Relaxed structures: Hg0.6875Cd0.0625Mg0.25S0.6875Te0.3125/Hg0.0625Zn0.9375Te on ZnTe(110)

Each layer is strained to the substrate's lattice, and an alloy is one quasirandom cell.

Bulk Hg0.6875Cd0.0625Mg0.25S0.6875Te0.3125, strained in its (110) plane (1 Cd, 11 Hg, 4 Mg, 11 S and 5 Te atoms), relaxed in r2SCAN+rVV10:
32
Lattice="8.6083 0 0 0 12.174 0 0 0 8.4737" pbc="T T T"
Te 2.227 4.561 1.041
Hg 0.131 12.16 1.007
Mg 4.08 0.234 1.077
S 2.272 10.76 1.062
Te 6.347 10.798 1.062
S 6.399 4.468 1.159
Hg 8.444 6.023 1.161
Mg 4.554 6.077 1.333
Hg 6.449 2.695 3.132
Hg 2.175 9.15 3.146
S 0.031 1.391 3.186
S 4.242 1.378 3.226
Hg 2.096 2.871 3.21
S 0.068 7.666 3.216
S 4.325 7.65 3.19
Hg 6.533 9.067 3.238
S 2.182 4.44 5.241
Te 6.525 4.518 5.24
Hg 4.19 6.048 5.21
S 6.381 10.838 5.171
Mg 4.299 0.008 5.282
Hg 0.261 6.109 5.307
S 2.239 10.761 5.268
Hg 0.003 12.125 5.346
Hg 6.279 9.279 7.158
Cd 2.172 2.894 7.253
S 4.26 1.387 7.376
S 0.019 1.516 7.396
Mg 2.179 9.568 7.401
Hg 6.398 2.931 7.513
Te 4.123 7.603 7.51
Te 0.024 7.812 7.461

A superlattice of the two layers (2 Cd, 24 Hg, 8 Mg, 22 S, 42 Te and 30 Zn atoms), relaxed in r2SCAN:
128
Lattice="8.6083 0 0 0 12.174 0 0 0 34.2954" pbc="T T T"
S 6.408 4.473 1.048
Te 2.24 4.559 1.028
S 2.226 10.551 1.037
Te 6.386 10.598 1
Hg 0.139 12.064 0.983
Hg 8.479 6.054 1.071
Mg 4.556 6.086 1.235
Mg 4.084 12.127 1.207
Hg 6.438 2.628 2.985
Hg 2.095 2.77 3.121
S 0.02 1.294 3.162
S 4.244 1.263 3.232
S 0.056 7.55 3.222
S 4.322 7.539 3.176
Hg 2.166 9.018 3.169
Hg 6.521 8.951 3.254
S 2.193 4.295 5.207
Te 6.521 4.381 5.159
Hg 4.194 5.916 5.186
S 6.375 10.728 5.167
Hg 0.266 5.952 5.288
S 2.238 10.663 5.252
Hg 8.603 12.036 5.323
Mg 4.297 12.078 5.29
Cd 2.185 2.78 7.245
Hg 6.282 9.155 7.158
S 4.267 1.262 7.382
S 0.024 1.41 7.375
Hg 6.391 2.819 7.445
Te 0.028 7.676 7.427
Mg 2.173 9.434 7.357
Te 4.122 7.479 7.478
Hg 0.147 12.05 9.446
Mg 4.103 0.085 9.544
Te 2.242 4.427 9.525
S 2.283 10.636 9.473
Te 6.374 10.664 9.543
S 6.413 4.356 9.56
Hg 8.47 5.911 9.626
Mg 4.564 5.948 9.768
Hg 6.453 2.566 11.512
Hg 2.192 9.009 11.523
S 0.047 1.278 11.618
S 4.345 7.528 11.616
S 4.258 1.239 11.684
Hg 2.119 2.757 11.724
S 0.08 7.541 11.688
Hg 6.547 8.964 11.749
Te 6.532 4.368 13.625
Hg 4.231 5.912 13.628
S 2.249 10.668 13.617
S 6.395 10.688 13.72
Mg 4.321 12.054 13.744
S 2.214 4.318 13.754
Hg 0.247 5.944 13.757
Hg 8.606 12.025 13.78
Mg 2.144 9.359 15.629
S 4.279 1.295 15.846
S 0.032 1.464 15.783
Cd 2.197 2.836 15.835
Hg 6.343 9.196 15.799
Te 4.152 7.511 15.901
Te 0.044 7.625 15.946
Hg 6.402 2.832 15.957
Zn 4.277 0.205 17.918
Hg 0.033 0.165 18.007
Te 2.273 10.704 18.037
Te 2.144 4.566 18.085
Te 6.449 4.615 18.131
Zn 0.02 6.115 18.096
Zn 4.276 6.107 18.106
Te 6.344 10.779 18.109
Te 4.283 1.619 20.188
Te 4.297 7.691 20.215
Te 8.596 7.713 20.205
Zn 2.154 9.229 20.212
Zn 6.436 9.238 20.225
Te 8.591 1.717 20.324
Zn 2.161 3.165 20.304
Zn 6.404 3.163 20.32
Zn 4.283 0.095 22.355
Zn 8.585 0.088 22.377
Te 2.143 4.719 22.411
Te 6.424 4.714 22.433
Zn 4.283 6.227 22.39
Zn 8.586 6.228 22.389
Te 2.133 10.743 22.384
Te 6.436 10.743 22.392
Te 8.586 1.716 24.444
Te 4.282 1.619 24.533
Zn 2.154 3.174 24.544
Zn 6.428 9.221 24.545
Zn 6.408 3.178 24.579
Te 4.286 7.697 24.558
Te 8.594 7.726 24.562
Zn 2.152 9.235 24.553
Zn 4.281 0.141 26.721
Hg 8.594 0.132 26.736
Te 2.13 4.671 26.714
Zn 4.279 6.193 26.729
Zn 8.587 6.201 26.718
Te 6.334 10.682 26.716
Te 6.436 4.674 26.757
Te 2.24 10.675 26.754
Te 4.298 1.648 28.889
Zn 2.163 3.19 28.89
Te 0.001 7.721 28.881
Te 4.298 7.695 28.906
Zn 6.444 9.216 28.888
Te 8.598 1.735 29.015
Zn 6.427 3.209 28.959
Zn 2.161 9.237 28.962
Te 2.168 4.71 31.031
Te 6.456 10.784 31.004
Zn 0 0.13 31.091
Zn 4.307 0.141 31.06
Te 6.457 4.708 31.135
Zn 0.013 6.223 31.053
Zn 4.31 6.221 31.072
Te 2.157 10.776 31.125
Zn 2.204 3.138 33.123
Zn 6.427 9.201 33.091
Te 4.327 1.613 33.245
Te 8.606 1.719 33.182
Te 4.302 7.69 33.239
Te 0.022 7.786 33.163
Zn 6.422 3.248 33.355
Zn 2.206 9.302 33.355
